Relaxed crystal structures

NiMo2O7 (I41/amd), relaxed in r2SCAN+U+rVV10:
{"group": "I4_1/amd", "origin": 2, "cell": {"a": 7.119, "c": 11.791}, "sites": [["Ni", "4a", 0, 0.75, 0.125], ["Mo", "8e", 0, 0.25, 0.2139], ["O", "4b", 0, 0.25, 0.375], ["O", "8d", 0, 0, 0.5], ["O", "16h", 0, 0.0382, 0.1331]]}

NiMo2O7 (P-1), relaxed in r2SCAN+U+rVV10:
{"group": "P-1", "cell": {"a": 5.606, "b": 6.661, "c": 7.951, "alpha": 99.35, "beta": 86.04, "gamma": 99.48}, "sites": [["Ni", "2i", 0.8467, 0.3079, 0.4036], ["Mo", "2i", 0.304, 0.2591, 0.6758], ["Mo", "2i", 0.3648, 0.1857, 0.108], ["O", "2i", 0.0818, 0.3774, 0.5953], ["O", "2i", 0.585, 0.3427, 0.5866], ["O", "2i", 0.7662, 0.001, 0.3976], ["O", "2i", 0.617, 0.3173, 0.2205], ["O", "2i", 0.1177, 0.251, 0.2352], ["O", "2i", 0.294, 0.2951, 0.9126], ["O", "2i", 0.3418, 0.9196, 0.1048]]}

NiMo2O7 (C2/c), relaxed in r2SCAN+U+rVV10:
{"group": "C2/c", "cell": {"a": 16.31, "b": 4.933, "c": 5.561, "beta": 90.56}, "sites": [["Ni", "4c", 0.25, 0.25, 0], ["Mo", "8f", 0.3951, 0.2462, 0.6332], ["O", "8f", 0.296, 0.5949, 0.1871], ["O", "8f", 0.3605, 0.0659, -0.0025], ["O", "8f", 0.4268, 0.5724, 0.8864], ["O", "4e", 0.5, 0.132, 0.75]]}

NiMo2O7 (Pnna), relaxed in r2SCAN+U+rVV10:
{"group": "Pnna", "cell": {"a": 5.628, "b": 16.503, "c": 4.853}, "sites": [["Ni", "4d", 0.494, 0.25, 0.25], ["Mo", "8e", 0.14, 0.1032, 0.2515], ["O", "8e", 0.6998, 0.1963, 0.5585], ["O", "8e", 0.4886, 0.143, 0.049], ["O", "8e", 0.4008, 0.0682, 0.5635], ["O", "4c", 0.25, 0, 0.1206]]}

NiMo2O7 (P21/c), relaxed in r2SCAN+U+rVV10:
{"group": "P2_1/n", "cell": {"a": 4.93, "b": 4.716, "c": 20.161, "beta": 87.4}, "sites": [["Ni", "4e", 0.2432, 0.5121, 0.04], ["Mo", "4e", 0.7569, -0.0237, 0.0901], ["Mo", "4e", 0.2627, 0.126, 0.1841], ["O", "4e", 0.8989, 0.2635, 0.0374], ["O", "4e", 0.5929, 0.7551, 0.0328], ["O", "4e", 0.4245, 0.2754, 0.1073], ["O", "4e", 0.0635, 0.7918, 0.1053], ["O", "4e", 0.934, 0.2409, 0.1696], ["O", "4e", 0.5454, 0.8492, 0.166], ["O", "4e", 0.3843, 0.3309, 0.2497]]}

NiMo2O7 (C2), relaxed in r2SCAN+U+rVV10:
{"group": "C2", "cell": {"a": 5.595, "b": 5.596, "c": 8.574, "beta": 107.82}, "sites": [["Ni", "2a", 0, 0, 0], ["Mo", "4c", 0.1036, 0.6751, 0.7249], ["O", "2b", 0, 0.7569, 0.5], ["O", "4c", 0.1361, 0.477, 0.2837], ["O", "4c", 0.1371, 0.9793, 0.2618], ["O", "4c", 0.2167, 0.751, 0.9444]]}

NiMo2O7 (Pbcn), relaxed in r2SCAN+U+rVV10:
{"group": "Pbcn", "cell": {"a": 5.082, "b": 5.541, "c": 16.351}, "sites": [["Ni", "4a", 0, 0, 0], ["Mo", "8d", 0.0004, 0.6205, 0.1401], ["O", "8d", 0.3566, 0.1796, 0.0399], ["O", "8d", 0.8209, 1.002, 0.1141], ["O", "8d", 0.3502, 0.8517, 0.1615], ["O", "4c", 0, 0.7347, 0.25]]}

NiMo2O7 (Pc), relaxed in r2SCAN+U+rVV10:
{"group": "Pc", "cell": {"a": 16.59, "b": 4.909, "c": 5.552, "beta": 91.18}, "sites": [["Mo", "2a", 0, 0.2591, 0.045], ["Mo", "2a", 0.4997, 0.2612, 0.4135], ["Mo", "2a", 0.2888, 0.2463, 0.3286], ["Mo", "2a", 0.7082, 0.2523, 0.638], ["Ni", "2a", 0.1454, 0.2492, 0.6891], ["Ni", "2a", 0.851, 0.253, 0.2774], ["O", "2a", 0.0393, 0.5527, 0.2082], ["O", "2a", 0.9604, 0.9421, 0.7853], ["O", "2a", 0.0967, 0.0894, -0.0097], ["O", "2a", 0.9029, 0.4166, -0.0412], ["O", "2a", 0.192, 0.5915, 0.8794], ["O", "2a", 0.8054, 0.9096, 0.088], ["O", "2a", 0.2539, 0.0647, 0.688], ["O", "2a", 0.7431, 0.4348, 0.2756], ["O", "2a", 0.3214, 0.5714, 0.5841], ["O", "2a", 0.6757, 0.9259, 0.3848], ["O", "2a", 0.3926, 0.1324, 0.4462], ["O", "2a", 0.6059, 0.3652, 0.5145], ["O", "2a", 0.4745, 0.5655, 0.2719], ["O", "2a", 0.5246, 0.9375, 0.6679]]}

NiMo2O7 (Pa-3), relaxed in r2SCAN+U+rVV10:
{"group": "Pa-3", "cell": {"a": 8.722}, "sites": [["Ni", "4a", 0, 0, 0], ["Mo", "8c", 0.3751, 0.3751, 0.3751], ["O", "4b", 0.5, 0.5, 0.5], ["O", "24d", 0.4358, 0.186, 0.3799]]}

NiMo2O7 (P-1), relaxed in r2SCAN+U+rVV10:
{"group": "P-1", "cell": {"a": 4.924, "b": 5.248, "c": 18.344, "alpha": 92.14, "beta": 91.19, "gamma": 90.88}, "sites": [["Ni", "2i", 0.239, 0.2984, 0.1877], ["Ni", "2i", 0.2583, 0.7833, 0.8973], ["Mo", "2i", 0.2257, 0.2535, 0.3758], ["Mo", "2i", 0.2393, 0.712, 0.0839], ["Mo", "2i", 0.2567, 0.1965, 0.792], ["Mo", "2i", 0.2691, 0.2311, 0.5842], ["O", "2i", 0.0543, 0.5395, 0.6276], ["O", "2i", 0.0545, 0.6411, 0.209], ["O", "2i", 0.0437, 0.9493, 0.3727], ["O", "2i", 0.0696, 0.1231, 0.9191], ["O", "2i", 0.1052, 0.3869, 0.085], ["O", "2i", 0.1243, 0.8713, 0.794], ["O", "2i", 0.1345, 0.246, 0.4971], ["O", "2i", 0.3547, 0.2593, 0.2894], ["O", "2i", 0.3798, 0.7448, 0.9994], ["O", "2i", 0.3865, 0.2328, 0.7066], ["O", "2i", 0.4325, 0.9824, 0.1452], ["O", "2i", 0.4497, 0.4672, 0.8533], ["O", "2i", 0.4533, 0.9412, 0.5805], ["O", "2i", 0.451, 0.5466, 0.4182]]}
